Relaxed structures from a DFT study of an N vacancy near the interface of Si3N4 on the polar faces of GaN

They can include metastable forms and reference structures, such as a clean host or a free molecule. Learned potentials proposed many of the starting structures, and made any amorphous part.

A reaction's end (Ga75H22N145Si50, charge +2), relaxed in r2SCAN:
292
Lattice="11.4786 0 0 -0.4415 11.4701 0 -0.2932 -0.2245 23.9293" pbc="T T T"
H 7.247 10.291 0.034
N 10.166 1.234 0.452
N 0.042 6.63 0.551
N 9.191 4.405 0.695
N 1.697 0.438 0.849
N 7.002 1.967 0.822
N 3.849 2.715 0.848
N 0.77 3.568 0.843
N 6.141 4.982 0.775
N 2.183 8.859 0.832
N 10.547 9.638 0.79
N 4.313 11.091 0.792
N 3.073 5.776 0.881
N 8.314 7.356 0.942
N 5.278 8.078 0.91
N 7.424 10.401 1.022
Ga 8.748 2.502 1.254
Ga 10.145 7.841 1.347
Ga 9.237 10.976 1.314
Ga 0.41 1.681 1.356
Ga 5.699 3.175 1.415
Ga 10.957 4.874 1.419
Ga 4.767 6.263 1.423
Ga 1.797 7.032 1.356
Ga 0.855 10.185 1.373
Ga 6.539 0.271 1.454
Ga 3.385 0.903 1.455
Ga 2.591 4.085 1.465
Ga 7.855 5.56 1.466
Ga 3.931 9.338 1.499
Ga 7.011 8.614 1.572
N 0.363 1.743 3.341
N 8.805 2.513 3.286
N 10.972 4.83 3.347
N 10.12 7.851 3.322
N 9.223 10.943 3.304
N 6.548 0.192 3.417
N 3.488 0.95 3.41
N 5.665 3.265 3.385
N 2.577 4.004 3.414
N 7.885 5.554 3.396
N 4.831 6.319 3.405
N 1.71 7.093 3.35
N 3.926 9.363 3.426
N 0.833 10.128 3.356
N 7.017 8.611 3.483
Ga 10.547 9.664 3.947
Ga 1.694 0.457 3.973
Ga 10.099 1.242 3.988
Ga 7.023 1.995 3.955
Ga 3.909 2.737 4.022
Ga 0.81 3.509 3.991
Ga 9.215 4.273 3.992
Ga 6.117 5.032 4.031
Ga 3.037 5.807 3.972
Ga -0.03 6.596 3.991
Ga 8.365 7.335 4.017
Ga 2.133 8.864 4.01
Ga 7.466 10.423 4.017
Ga 5.245 8.084 4.07
Ga 4.355 11.16 4.053
N 7.015 1.979 5.94
N 10.553 9.677 5.917
N 1.699 0.47 5.958
N 10.096 1.229 5.964
N 3.908 2.748 5.98
N 0.811 3.513 5.958
N 9.21 4.289 5.965
N 6.136 5.037 5.991
N 3.033 5.804 5.951
N -0.035 6.571 5.951
N 8.383 7.351 5.985
N 5.252 8.094 6.025
N 2.141 8.878 5.971
N 7.464 10.393 5.993
N 4.353 11.162 6.006
Ga 10.169 7.895 6.488
Ga 6.568 0.201 6.597
Ga 3.456 0.971 6.609
Ga 0.385 1.734 6.613
Ga 8.764 2.495 6.582
Ga 5.68 3.235 6.576
Ga 2.58 4.023 6.588
Ga 10.984 4.786 6.581
Ga 7.895 5.58 6.595
Ga 4.788 6.294 6.593
Ga 1.734 7.088 6.58
Ga 7.035 8.6 6.608
Ga 3.904 9.377 6.596
Ga 0.832 10.169 6.601
Ga 9.226 10.918 6.599
N 8.749 2.501 8.548
N 5.652 3.2 8.539
N 10.973 4.794 8.55
N 1.705 7.095 8.537
H 9.238 7.92 8.5
N 10.251 8 8.497
N 3.878 9.366 8.547
N 6.556 0.171 8.573
N 3.452 0.967 8.574
N 0.384 1.731 8.6
N 2.566 4.016 8.558
N 7.842 5.57 8.571
N 4.771 6.278 8.557
N 7.012 8.575 8.602
N 0.842 10.177 8.587
N 9.212 10.913 8.576
Ga 9.194 4.293 9.131
Ga 6.061 4.955 9.144
Ga -0.047 6.576 9.121
Ga 5.166 8.084 9.124
Ga 10.082 1.239 9.192
Ga 6.99 1.961 9.186
Ga 3.88 2.742 9.212
Ga 0.826 3.511 9.237
Ga 2.992 5.792 9.19
Ga 2.125 8.868 9.215
Ga 7.453 10.389 9.196
Ga 4.317 11.145 9.174
Ga 1.72 0.465 9.276
Ga 10.59 9.775 9.285
Ga 7.864 7.171 9.629
N -0.075 6.638 11.045
N 10.055 1.243 11.137
N 9.184 4.35 11.061
N 6.095 4.956 11.108
N 2.985 5.79 11.141
N 5.216 8.031 11.073
N 4.274 11.088 11.115
N 6.988 1.951 11.16
N 3.879 2.753 11.171
N 0.812 3.532 11.24
N 2.134 8.833 11.18
N 7.444 10.373 11.171
N 1.716 0.441 11.262
N 10.559 9.789 11.316
Ga 6.463 0.157 11.728
Ga 8.765 2.549 11.706
Ga 10.954 4.861 11.666
Ga 4.761 6.233 11.719
Ga 6.903 8.64 11.733
Ga 5.638 3.175 11.8
Ga 7.8 5.501 11.76
Ga 1.7 7.047 11.824
Ga 10.34 7.995 11.818
Ga 3.912 9.294 11.767
Ga 3.485 0.967 11.874
Ga 0.344 1.716 11.861
Ga 2.588 4.039 11.938
Ga 9.116 11.028 11.92
Ga 0.986 10.149 12.042
H 3.739 1.101 13.447
H 0.2 1.504 13.393
N 8.948 2.952 13.548
N 6.11 -0.014 13.556
N 10.806 5.198 13.587
N 8.108 5.783 13.601
N 5.02 6.08 13.599
N 10.002 7.816 13.627
N 6.988 8.244 13.557
N 1.398 7.134 13.733
N 4.063 8.673 13.738
N 2.944 4.274 13.801
N 9.039 -0.014 13.937
N 5.574 3.117 13.867
H -0.006 4.524 14.016
N 1.573 9.818 13.96
H 6.546 3.363 14.092
Si 9.172 4.566 14.085
H 4.276 9.603 14.136
Si 8.405 7.422 14.153
Si 5.483 7.585 14.203
Si -0.199 6.812 14.293
Si 4.549 4.63 14.369
H 0.449 2.647 14.465
Si 2.387 8.336 14.495
H 9.34 10.971 14.503
Si 5.599 1.315 14.598
Si 6.969 11.176 14.633
Si 8.842 1.719 14.722
N 0.545 3.404 15.146
N 7.264 1.371 15.279
Si 2.173 3.897 15.278
Si 0.896 10.6 15.261
N 1.521 0.806 15.505
N 9.203 4.334 15.746
N 10.67 10.64 15.676
N 3.372 2.731 15.845
N 8.472 7.852 15.844
N 4.659 0.447 15.905
N 10.101 1.835 15.909
N 5.702 7.644 15.898
N 6.597 10.161 15.922
N -0.388 6.784 16.018
N 4.712 4.824 16.089
Si 10.615 3.457 16.184
N 2.81 8.033 16.165
Si -0.102 0.799 16.295
Si 3.021 1.171 16.287
H 9.035 5.11 16.374
N 1.953 5.252 16.396
Si 7.043 8.582 16.456
Si 9.805 7.58 16.911
Si 4.379 7.917 16.906
N 1.29 10.014 16.89
Si 5.277 10.855 16.932
Si 4.541 3.332 16.991
H 6.438 2.063 17.082
Si 3.448 5.385 17.21
Si 0.505 5.742 17.17
Si -0.363 10.19 17.304
N 4.251 9.565 17.525
N 11.075 4.206 17.618
Si 2.513 9.161 17.614
N 5.696 2.351 17.724
H 6.815 6.034 17.843
N 2.594 1.345 17.93
N 10.299 8.91 17.94
N -0.141 0.308 18.005
N 9.397 6.424 18.088
N 4.07 6.69 18.101
N 6.854 0.109 18.174
N 3.493 3.992 18.198
N 7.092 8.757 18.158
H 2.063 0.599 18.354
N 0.607 6.746 18.589
H 8.725 2.135 18.711
Si 7.928 5.979 18.806
Si 2.676 2.721 18.947
Si 7.376 10.354 18.891
N 9.653 2.197 19.121
Si 10.065 3.876 19.067
Si 5.91 1.265 19.164
N 8.362 4.416 19.344
N 2.112 8.844 19.339
Si 10.368 0.677 19.43
Si 10.569 6.504 19.38
N 8.984 10.665 19.506
Si 6.507 8.115 19.733
Si 10.112 9.289 19.654
Si 4.284 6.267 19.835
N 4.981 -0.08 19.957
N 1.305 3.019 19.973
Si 1.61 7.262 19.95
N 3.83 2.286 20.118
N 10.938 4.971 20.08
N 5.433 4.892 20.169
N 2.57 5.853 20.271
N 7.504 6.85 20.256
N 9.9 7.762 20.32
N 4.898 7.915 20.275
N 6.647 9.744 20.325
N 6.411 2.463 20.376
Si 7.123 4.027 20.448
N 2.148 0.313 20.513
Si 1.134 4.646 20.622
N -0.023 9.883 20.598
Si 1.723 10.059 20.593
Si 3.782 0.728 20.806
Si 4.904 3.358 20.764
Si 4.785 9.726 20.815
N 10.995 0.928 21.143
Si 1.136 1.59 21.065
H -0.384 10.695 21.117
Si 8.7 7.365 21.482
H 0.168 8.228 21.525
N 0.709 7.364 21.564
N 3.142 9.87 21.685
Si 7.267 10.088 21.927
N 8.369 0.28 22.153
N 7.37 4.296 22.184
N 0.783 4.827 22.329
N 8.213 8.74 22.331
N 4.524 3.631 22.421
N 9.555 6.022 22.371
N 5.536 10.137 22.414
H 7.565 0.825 22.486
N 4.085 0.933 22.481
Si 9.808 1.255 22.505
N 1.683 2.296 22.546
N 10.128 3.03 22.527
H 5.499 6.118 22.573
Si -0.155 6.234 22.654
Si 8.976 4.392 22.844
Si 0.388 3.349 23.049
Si 5.793 4.721 22.951
Si 4.059 10.821 22.968
Si 3.436 2.401 23.054
H 1.956 8.635 23.739
H 10.176 9.396 23.698
H 5.027 7.909 23.82
H 7.963 7.286 23.86

A reaction's end (Ga75H22N145Si50, charge +2), relaxed in r2SCAN:
292
Lattice="11.4786 0 0 -0.4415 11.4701 0 -0.2932 -0.2245 23.9293" pbc="T T T"
H 7.235 10.303 0.031
N 10.153 1.236 0.45
N 0.025 6.631 0.554
N 9.18 4.409 0.696
N 6.988 1.978 0.811
N 3.835 2.718 0.844
N 0.755 3.57 0.845
N 6.126 4.987 0.769
N 2.152 8.86 0.837
N 10.529 9.636 0.789
N 4.296 11.096 0.781
N 1.676 0.435 0.855
N 3.046 5.781 0.884
N 8.296 7.36 0.939
N 5.256 8.082 0.902
N 7.409 10.409 1.02
Ga 8.735 2.507 1.25
Ga 9.227 10.977 1.311
Ga 6.518 0.282 1.436
Ga 0.394 1.684 1.359
Ga 5.683 3.182 1.411
Ga 10.945 4.88 1.428
Ga 4.746 6.262 1.41
Ga 1.771 7.033 1.372
Ga 10.127 7.841 1.351
Ga 0.827 10.186 1.388
Ga 3.366 0.906 1.451
Ga 2.575 4.085 1.464
Ga 7.839 5.563 1.464
Ga 3.903 9.344 1.48
Ga 6.99 8.619 1.562
N 0.346 1.749 3.343
N 8.788 2.517 3.283
N 10.091 7.851 3.325
N 9.216 10.944 3.301
N 6.516 0.211 3.396
N 3.462 0.955 3.408
N 5.645 3.275 3.38
N 2.559 4.004 3.413
N 10.956 4.841 3.359
N 7.867 5.559 3.394
N 4.805 6.314 3.39
N 1.674 7.093 3.368
N 3.888 9.375 3.404
N 0.794 10.127 3.372
N 6.986 8.623 3.478
Ga 7.002 2.008 3.947
Ga 1.67 0.456 3.978
Ga 10.084 1.246 3.984
Ga 3.892 2.74 4.022
Ga 0.793 3.514 3.994
Ga 9.199 4.278 3.994
Ga 6.099 5.04 4.029
Ga 3.011 5.808 3.971
Ga -0.07 6.611 4.031
Ga 8.339 7.342 4.015
Ga 5.196 8.087 4.024
Ga 2.104 8.869 4.013
Ga 10.514 9.645 3.984
Ga 7.447 10.454 3.971
Ga 4.331 11.165 4.043
N 6.997 2.003 5.931
N 3.007 5.807 5.949
N 7.443 10.457 5.933
N 1.675 0.457 5.964
N 10.086 1.232 5.959
N 3.896 2.749 5.982
N 0.799 3.515 5.96
N 9.197 4.299 5.968
N 6.123 5.05 5.992
N -0.098 6.598 6.002
N 8.303 7.376 5.983
N 5.178 8.101 5.967
N 2.108 8.882 5.971
N 10.505 9.631 5.97
N 4.332 11.167 5.997
Ga 6.938 8.683 6.434
Ga 6.542 0.232 6.58
Ga 3.434 0.971 6.609
Ga 0.374 1.734 6.614
Ga 8.753 2.498 6.57
Ga 5.666 3.253 6.583
Ga 2.568 4.024 6.589
Ga 10.975 4.789 6.591
Ga 7.882 5.592 6.601
Ga 4.767 6.302 6.58
Ga 1.701 7.092 6.578
Ga 10.052 7.873 6.647
Ga 3.864 9.386 6.593
Ga 0.791 10.153 6.613
Ga 9.207 10.922 6.593
H 7.584 8.025 8.405
N 6.867 8.742 8.437
N 8.757 2.475 8.537
N 5.67 3.242 8.546
N 4.791 6.28 8.541
N 1.734 7.09 8.533
N 3.872 9.364 8.545
N 6.542 0.202 8.558
N 3.443 0.965 8.575
N 0.39 1.721 8.598
N 2.579 4.012 8.558
N 11.002 4.78 8.559
N 7.909 5.595 8.586
N 0.802 10.14 8.598
N 9.218 10.901 8.568
N 10.066 7.868 8.663
Ga 9.228 4.242 9.113
Ga 0 6.576 9.126
Ga 5.168 8.069 9.115
Ga 10.097 1.218 9.189
Ga 6.986 1.981 9.181
Ga 3.898 2.745 9.208
Ga 0.847 3.497 9.24
Ga 6.127 5.013 9.152
Ga 3.018 5.784 9.186
Ga 2.125 8.865 9.218
Ga 7.455 10.45 9.17
Ga 4.314 11.144 9.165
Ga 1.708 0.438 9.274
Ga 10.542 9.685 9.292
Ga 8.635 7.038 9.68
N 10.072 1.231 11.133
N 9.214 4.339 11.053
N 6.129 4.961 11.109
N 3.014 5.783 11.138
N -0.035 6.618 11.061
N 5.255 8.024 11.053
N 7.461 10.367 11.143
N 4.291 11.082 11.107
N 7.005 1.948 11.156
N 3.901 2.747 11.167
N 0.837 3.514 11.243
N 2.156 8.822 11.182
N 1.731 0.427 11.261
N 10.573 9.772 11.332
Ga 6.477 0.153 11.72
Ga 8.784 2.535 11.704
Ga 10.986 4.844 11.673
Ga 4.791 6.23 11.712
Ga 6.93 8.635 11.705
Ga 5.658 3.177 11.793
Ga 7.823 5.479 11.772
Ga 1.727 7.036 11.832
Ga 10.334 7.97 11.82
Ga 3.935 9.285 11.756
Ga 3.5 0.96 11.866
Ga 0.363 1.7 11.861
Ga 2.611 4.032 11.936
Ga 9.137 11.013 11.915
Ga 0.993 10.132 12.039
H 3.765 1.098 13.441
H 0.208 1.492 13.393
N 6.124 -0.021 13.547
N 8.965 2.946 13.544
N 7.011 8.233 13.534
N 10.825 5.186 13.592
N 8.127 5.772 13.607
N 5.038 6.075 13.593
N 10.023 7.803 13.635
N 1.419 7.124 13.738
N 4.083 8.667 13.728
N 2.956 4.272 13.799
N 9.049 -0.021 13.931
N 5.587 3.115 13.862
H 0.011 4.512 14.024
N 1.589 9.811 13.958
H 6.558 3.361 14.093
Si 9.193 4.557 14.089
H 4.295 9.599 14.123
Si 8.425 7.415 14.151
Si 5.502 7.581 14.192
Si -0.18 6.804 14.296
Si 4.561 4.628 14.365
H 0.464 2.635 14.47
Si 2.404 8.332 14.491
H 9.35 10.963 14.497
Si 5.607 1.31 14.587
Si 6.98 11.173 14.627
Si 8.854 1.712 14.718
N 0.559 3.393 15.15
N 7.274 1.367 15.271
Si 2.185 3.894 15.277
Si 0.909 10.591 15.258
N 1.532 0.797 15.501
N 9.215 4.321 15.749
N 10.683 10.631 15.672
N 3.384 2.727 15.841
N 8.482 7.849 15.841
N 4.669 0.443 15.899
N 10.112 1.826 15.906
N 5.715 7.643 15.889
N 6.608 10.158 15.917
N -0.377 6.775 16.021
N 4.721 4.822 16.085
Si 10.628 3.447 16.188
N 2.824 8.029 16.16
Si -0.09 0.79 16.29
Si 3.03 1.168 16.283
H 9.047 5.099 16.376
N 1.961 5.249 16.394
Si 7.055 8.579 16.453
Si 9.814 7.574 16.909
Si 4.393 7.914 16.9
N 1.301 10.007 16.889
Si 5.286 10.852 16.927
Si 4.549 3.331 16.988
H 6.444 2.06 17.079
Si 3.456 5.385 17.206
Si 0.514 5.736 17.172
Si -0.352 10.182 17.302
N 4.263 9.562 17.522
N 11.084 4.199 17.62
Si 2.525 9.155 17.612
N 5.704 2.349 17.721
H 6.82 6.03 17.839
N 2.597 1.346 17.924
N 10.306 8.904 17.938
N -0.133 0.302 18.002
N 9.402 6.419 18.086
N 4.081 6.689 18.097
N 6.859 0.107 18.17
N 3.5 3.991 18.193
N 7.097 8.754 18.155
H 2.065 0.6 18.348
N 0.612 6.741 18.592
H 8.729 2.131 18.704
Si 7.931 5.976 18.803
Si 2.678 2.721 18.942
Si 7.38 10.352 18.888
N 9.657 2.193 19.114
Si 10.069 3.873 19.067
Si 5.913 1.264 19.16
N 8.365 4.413 19.344
N 2.116 8.842 19.337
Si 10.372 0.673 19.425
Si 10.572 6.501 19.38
N 8.987 10.662 19.501
Si 10.114 9.286 19.65
Si 6.509 8.113 19.729
Si 4.287 6.266 19.833
N 4.981 -0.08 19.952
N 1.309 3.02 19.971
Si 1.613 7.261 19.952
N 3.832 2.285 20.11
N 10.938 4.968 20.081
N 5.435 4.89 20.167
N 2.574 5.853 20.271
N 7.505 6.849 20.252
N 9.901 7.76 20.319
N 4.899 7.914 20.273
N 6.647 9.743 20.321
N 6.412 2.461 20.375
Si 7.123 4.026 20.446
N 2.147 0.314 20.507
Si 1.135 4.646 20.623
N -0.022 9.881 20.594
Si 1.723 10.059 20.586
Si 3.781 0.729 20.798
Si 4.904 3.356 20.761
Si 4.785 9.725 20.81
N 10.993 0.928 21.14
Si 1.134 1.59 21.062
H -0.383 10.692 21.115
Si 8.699 7.364 21.479
H 0.169 8.227 21.524
N 0.708 7.362 21.566
N 3.141 9.871 21.679
Si 7.264 10.087 21.924
N 8.366 0.279 22.145
N 7.364 4.298 22.183
N 0.779 4.826 22.331
N 8.209 8.739 22.328
N 4.517 3.633 22.416
N 9.55 6.021 22.369
N 5.532 10.14 22.41
H 7.559 0.827 22.468
N 4.08 0.937 22.474
Si 9.802 1.256 22.501
N 1.674 2.295 22.546
N 10.12 3.031 22.526
H 5.493 6.121 22.566
Si -0.16 6.234 22.655
Si 8.969 4.394 22.845
Si 5.786 4.723 22.945
Si 3.428 2.403 23.05
Si 0.379 3.349 23.049
Si 4.051 10.824 22.959
H 1.909 8.629 23.743
H 10.164 9.391 23.697
H 5.007 7.911 23.811
H 7.949 7.29 23.856

A reaction's end (Ga75H22N145Si50, charge +2), relaxed in r2SCAN:
292
Lattice="11.4786 0 0 -0.4415 11.4701 0 -0.2932 -0.2245 23.9293" pbc="T T T"
H 7.254 10.292 0.03
N 10.159 1.229 0.449
N 0.032 6.628 0.549
N 9.183 4.403 0.692
N 1.686 0.431 0.848
N 6.993 1.965 0.808
N 3.839 2.712 0.843
N 0.761 3.566 0.842
N 6.131 4.98 0.768
N 2.167 8.856 0.838
N 10.538 9.634 0.79
N 4.303 11.089 0.786
N 3.058 5.776 0.877
N 8.304 7.354 0.936
N 5.267 8.078 0.903
N 7.419 10.401 1.02
Ga 8.739 2.499 1.25
Ga 10.134 7.838 1.35
Ga 9.233 10.971 1.32
Ga 6.53 0.271 1.446
Ga 0.403 1.678 1.357
Ga 5.691 3.171 1.409
Ga 10.95 4.874 1.422
Ga 4.754 6.261 1.416
Ga 1.783 7.029 1.366
Ga 0.841 10.181 1.386
Ga 3.374 0.9 1.454
Ga 2.583 4.083 1.464
Ga 7.845 5.559 1.462
Ga 3.918 9.336 1.495
Ga 6.999 8.612 1.566
N 0.357 1.741 3.339
N 8.798 2.506 3.277
N 10.967 4.834 3.349
N 10.105 7.846 3.32
N 9.222 10.935 3.307
N 6.536 0.195 3.407
N 3.475 0.947 3.408
N 5.655 3.262 3.375
N 2.571 4.001 3.411
N 7.876 5.55 3.39
N 4.817 6.317 3.395
N 1.69 7.09 3.359
N 3.911 9.363 3.419
N 0.814 10.122 3.368
N 7.004 8.611 3.476
Ga 7.014 1.996 3.949
Ga 1.683 0.45 3.978
Ga 10.094 1.238 3.984
Ga 3.902 2.733 4.021
Ga 0.804 3.508 3.99
Ga 9.211 4.268 3.981
Ga 6.104 5.029 4.019
Ga 3.023 5.806 3.973
Ga -0.053 6.604 4.017
Ga 8.353 7.334 4.016
Ga 2.122 8.862 4.016
Ga 10.532 9.644 3.975
Ga 7.457 10.427 4.004
Ga 4.345 11.158 4.05
Ga 5.23 8.083 4.058
N 7.01 1.987 5.931
N 9.215 4.279 5.949
N 3.02 5.806 5.949
N 1.69 0.456 5.962
N 10.097 1.225 5.957
N 3.905 2.743 5.979
N 0.811 3.51 5.954
N 6.121 5.034 5.975
N -0.071 6.589 5.98
N 8.343 7.345 5.975
N 5.231 8.097 6.006
N 2.131 8.877 5.974
N 10.53 9.641 5.952
N 7.456 10.411 5.971
N 4.345 11.161 6.002
Ga 6.56 0.212 6.583
Ga 3.447 0.967 6.609
Ga 0.385 1.731 6.61
Ga 8.765 2.489 6.572
Ga 5.675 3.24 6.579
Ga 2.579 4.022 6.585
Ga 10.987 4.788 6.579
Ga 7.886 5.557 6.56
Ga 4.78 6.296 6.585
Ga 1.715 7.088 6.583
Ga 10.096 7.878 6.605
Ga 7.006 8.624 6.568
Ga 3.893 9.376 6.599
Ga 0.814 10.153 6.611
Ga 9.222 10.916 6.594
N 8.765 2.495 8.536
N 5.673 3.236 8.544
N 11.004 4.793 8.543
N 7.884 5.575 8.538
N 4.784 6.284 8.544
N 1.715 7.094 8.538
N 6.552 0.198 8.558
N 3.452 0.967 8.577
N 0.398 1.726 8.595
N 2.583 4.016 8.553
N 10.086 7.902 8.606
N 6.998 8.627 8.555
N 3.891 9.361 8.551
N 0.82 10.15 8.598
N 9.224 10.915 8.565
Ga 9.226 4.288 9.096
Ga 6.115 5.012 9.136
Ga -0.047 6.597 9.123
Ga 8.319 7.354 9.135
Ga 5.209 8.077 9.111
Ga 10.099 1.231 9.18
Ga 6.999 1.98 9.176
Ga 3.902 2.75 9.204
Ga 0.845 3.508 9.225
Ga 3.006 5.795 9.179
Ga 2.135 8.863 9.214
Ga 7.458 10.424 9.156
Ga 4.324 11.146 9.16
Ga 1.717 0.446 9.275
Ga 10.552 9.698 9.271
N 9.229 4.345 11.03
N 10.08 1.243 11.126
N 6.148 4.989 11.104
N 3.001 5.795 11.135
N -0.059 6.641 11.056
N 5.271 8.031 11.064
N 7.467 10.375 11.148
N 4.297 11.092 11.106
N 7.009 1.95 11.153
N 3.911 2.763 11.169
N 0.84 3.524 11.229
N 2.167 8.834 11.183
N 1.742 0.436 11.275
N 10.57 9.769 11.321
Ga 7.079 8.54 11.49
Ga 10.994 4.86 11.647
Ga 6.492 0.141 11.713
Ga 8.786 2.548 11.682
Ga 7.892 5.552 11.653
Ga 4.779 6.24 11.687
Ga 3.958 9.289 11.735
Ga 3.518 0.972 11.849
Ga 5.68 3.201 11.781
Ga 1.705 7.056 11.817
Ga 10.238 7.958 11.77
Ga 0.365 1.714 11.856
Ga 2.607 4.042 11.924
Ga 9.142 11.023 11.89
Ga 0.98 10.128 12.026
H 6.844 7.068 13.064
H 3.869 1.144 13.45
H 0.211 1.516 13.389
N 6.114 -0.037 13.538
N 8.971 2.94 13.527
N 6.954 8.018 13.454
N 10.832 5.19 13.576
N 8.152 5.767 13.564
N 4.99 6.089 13.598
N 10.034 7.819 13.629
N 1.421 7.126 13.736
N 4.04 8.699 13.748
N 5.577 3.136 13.847
N 2.936 4.262 13.795
N 9.03 -0.012 13.933
H 0.019 4.518 14.006
N 1.553 9.819 13.962
H 6.543 3.371 14.103
Si 9.202 4.544 14.056
H 4.256 9.636 14.128
Si 8.49 7.369 14.188
Si -0.173 6.807 14.282
Si 5.356 7.588 14.256
Si 4.538 4.616 14.359
Si 5.54 1.303 14.539
H 0.442 2.641 14.461
Si 2.365 8.35 14.501
H 9.33 10.975 14.5
Si 6.961 11.214 14.632
Si 8.832 1.724 14.71
N 0.541 3.392 15.15
N 7.238 1.391 15.252
Si 2.167 3.889 15.273
Si 0.877 10.602 15.258
N 1.506 0.806 15.502
N 9.204 4.333 15.721
N 10.654 10.641 15.679
N 3.371 2.721 15.835
N 8.467 7.858 15.841
N 4.641 0.428 15.884
N 10.083 1.835 15.91
N 5.684 7.649 15.915
N 6.588 10.144 15.882
N -0.389 6.78 16.012
N 4.705 4.82 16.079
Si 10.607 3.454 16.18
N 2.8 8.037 16.17
Si -0.117 0.802 16.293
Si 3.009 1.164 16.281
H 9.03 5.111 16.346
N 1.948 5.246 16.392
Si 7.036 8.582 16.462
Si 9.814 7.582 16.914
Si 4.36 7.92 16.932
N 1.278 10.019 16.888
Si 5.262 10.85 16.913
Si 4.536 3.325 16.981
H 6.421 2.045 17.056
Si 3.443 5.378 17.206
Si 0.5 5.736 17.167
Si -0.373 10.197 17.306
N 4.241 9.569 17.531
N 11.063 4.204 17.613
Si 2.496 9.168 17.617
N 5.688 2.336 17.708
H 6.81 6.034 17.836
N 2.587 1.341 17.924
N 10.294 8.912 17.94
N -0.15 0.314 18.006
N 9.391 6.425 18.082
N 4.063 6.68 18.103
N 6.845 0.098 18.152
N 3.49 3.984 18.189
N 7.087 8.755 18.154
H 2.05 0.598 18.347
N 0.6 6.743 18.585
H 8.713 2.135 18.712
Si 7.922 5.979 18.8
Si 2.671 2.716 18.942
Si 7.368 10.353 18.886
Si 5.902 1.26 19.149
N 9.642 2.196 19.121
Si 10.057 3.874 19.064
N 8.355 4.416 19.336
N 2.1 8.843 19.337
Si 10.359 0.678 19.432
Si 10.563 6.5 19.378
N 8.976 10.665 19.501
Si 6.5 8.113 19.735
Si 10.104 9.288 19.656
Si 4.277 6.26 19.838
N 4.975 -0.083 19.949
Si 1.602 7.259 19.949
N 1.3 3.017 19.968
N 3.826 2.28 20.108
N 10.93 4.967 20.075
N 5.426 4.887 20.163
N 7.498 6.849 20.25
N 2.562 5.849 20.268
N 9.893 7.759 20.316
N 4.89 7.912 20.271
N 6.639 9.744 20.319
N 6.406 2.459 20.361
Si 7.118 4.023 20.443
N 2.14 0.312 20.507
Si 1.126 4.642 20.621
N -0.033 9.882 20.599
Si 1.714 10.058 20.592
Si 3.776 0.725 20.799
Si 4.899 3.352 20.758
Si 4.776 9.726 20.811
N 10.987 0.926 21.14
Si 1.128 1.588 21.062
H -0.392 10.696 21.117
Si 8.694 7.361 21.48
H 0.161 8.225 21.522
N 0.701 7.36 21.56
N 3.134 9.869 21.679
Si 7.258 10.088 21.924
N 8.361 0.278 22.148
N 7.363 4.292 22.177
N 0.774 4.823 22.327
N 8.204 8.739 22.322
N 4.517 3.627 22.413
N 9.547 6.019 22.366
N 5.527 10.136 22.407
H 7.557 0.822 22.488
N 4.077 0.931 22.474
Si 9.8 1.252 22.507
N 1.674 2.293 22.542
N 10.12 3.027 22.524
H 5.492 6.113 22.564
Si -0.163 6.231 22.655
Si 8.968 4.388 22.843
Si 5.785 4.717 22.946
Si 0.379 3.346 23.049
Si 4.05 10.82 22.965
Si 3.428 2.398 23.051
H 1.933 8.63 23.745
H 10.174 9.394 23.698
H 5.014 7.908 23.812
H 7.953 7.284 23.854
